Relaxed point defects in N2AsPMg6 (Imm2)

Each is one defect in a periodic cell, named by the atoms that it adds and removes. Nearby atoms may have rearranged, and its site needn't be the most stable one. Unless it was free, the lattice is the bulk crystal's, which may come from another functional.

Se in place of one As atom (As12Mg78N26P13Se, charge +1), relaxed in r2SCAN+rVV10:
130
Lattice="12.5044 -2.9464 2.9649 0 -11.7857 5.9297 -4.1681 -8.8393 -8.8946" pbc="T T T"
Mg -2.306 -10.305 -7.393
Mg -0.001 -11.784 -6.267
N -2.084 -11.787 -5.927
N 2.08 -11.784 -5.927
N 6.261 -11.776 -5.931
As -0.002 -8.837 -5.924
Mg 4.162 -11.798 -5.651
Mg -1.814 -16.197 -4.451
Mg 1.851 -16.222 -4.422
Mg 6.473 -13.252 -4.428
Mg -1.845 -13.234 -4.425
Mg 1.855 -13.239 -4.424
Mg 6.426 -10.369 -4.387
Mg -1.849 -10.332 -4.423
Mg 1.85 -10.336 -4.42
Mg -1.851 -7.343 -4.414
Mg 1.852 -7.344 -4.419
Mg 4.168 -14.731 -3.3
Mg 4.16 -8.841 -3.291
P -0.031 -17.678 -2.979
As 4.157 -17.674 -2.958
N -2.094 -14.742 -2.966
N 2.087 -14.731 -2.962
N 6.251 -14.733 -2.961
P -0.003 -11.793 -2.983
As 4.175 -11.78 -2.954
P 8.337 -11.768 -3.004
N -2.088 -8.84 -2.962
N 2.08 -8.842 -2.962
N 6.258 -8.839 -2.969
P -0.003 -5.894 -2.989
As 4.171 -5.898 -2.957
Mg 0.004 -14.718 -2.686
Mg 8.336 -14.732 -2.686
Mg -0.003 -8.839 -2.681
Mg 8.335 -8.84 -2.655
Mg 2.316 -22.081 -1.46
Mg 2.314 -19.172 -1.456
Mg 5.982 -19.142 -1.487
Mg 2.311 -16.183 -1.456
Mg 6.012 -16.179 -1.459
Mg -2.306 -13.267 -1.462
Mg 2.315 -13.28 -1.458
Mg 6.019 -13.278 -1.457
Mg 2.312 -10.296 -1.459
Mg 2.311 -7.386 -1.459
Mg 2.312 -4.398 -1.459
Mg -2.261 -19.205 -1.425
Mg -2.262 -16.148 -1.422
Mg 6.02 -10.287 -1.446
Mg 6.018 -7.388 -1.448
Mg 0.004 -17.679 -0.325
Mg 8.335 -17.604 -0.332
Mg 0 -11.782 -0.336
Mg 8.337 -11.78 -0.341
Mg -0.002 -5.897 -0.34
Mg 8.335 -5.896 -0.341
P 4.194 -20.626 -0.015
Se 8.334 -20.625 0.016
N -2.092 -17.678 -0.006
N 2.082 -17.68 0.002
N 6.261 -17.689 -0.002
As -0.006 -14.733 0.011
P 4.171 -14.738 -0.019
As 8.337 -14.73 0.007
N 2.083 -11.789 0.002
N 6.258 -11.786 0.004
As 0 -8.841 0.015
P 4.163 -8.839 -0.021
As 8.335 -8.836 0.017
N 2.08 -5.892 -0.001
N 6.253 -5.89 0.002
N 10.417 -5.891 0.001
As -0.002 -2.949 0.014
P 4.162 -2.94 -0.02
Mg 4.162 -17.666 0.278
Mg 4.171 -11.788 0.278
Mg 4.167 -5.89 0.277
Mg 6.425 -19.097 1.541
Mg -1.852 -16.228 1.517
Mg 1.853 -16.225 1.506
Mg 6.473 -16.213 1.502
Mg 1.856 -13.238 1.508
Mg 6.485 -13.237 1.508
Mg 10.189 -13.237 1.508
Mg 1.862 -10.332 1.5
Mg 6.487 -10.332 1.512
Mg 10.186 -10.332 1.508
Mg 1.861 -7.348 1.499
Mg 6.484 -7.341 1.51
Mg 10.189 -7.343 1.51
Mg 1.856 -4.443 1.508
Mg 6.482 -4.437 1.505
Mg 10.178 -4.444 1.504
Mg 4.168 -14.731 2.628
Mg 4.174 -8.838 2.623
P 8.334 -17.695 2.924
P 8.341 -5.882 2.949
N 2.084 -14.732 2.965
N 6.25 -14.731 2.968
N 10.422 -14.732 2.969
P 0.001 -11.763 2.96
As 4.174 -11.787 2.968
P 8.344 -11.785 2.951
N 2.082 -8.839 2.982
N 6.251 -8.836 2.971
N 10.422 -8.837 2.968
P 0 -5.917 2.959
As 4.173 -5.891 2.969
Mg -0.001 -14.736 3.249
Mg 8.336 -14.73 3.24
Mg 0 -8.838 3.189
Mg 8.336 -8.837 3.244
Mg 2.352 -10.322 4.442
Mg 6.016 -16.184 4.47
Mg 10.652 -16.184 4.472
Mg 2.323 -13.284 4.469
Mg 6.024 -13.278 4.472
Mg 10.641 -13.276 4.465
Mg 6.021 -10.292 4.473
Mg 10.641 -10.297 4.463
Mg 10.647 -7.39 4.475
Mg -0.001 -11.86 5.599
Mg 8.33 -11.785 5.588
As 8.332 -14.736 5.932
N 2.074 -11.775 5.928
N 6.254 -11.785 5.935
N 10.421 -11.786 5.949
Mg 4.173 -11.798 6.208
Mg 10.151 -13.267 7.409
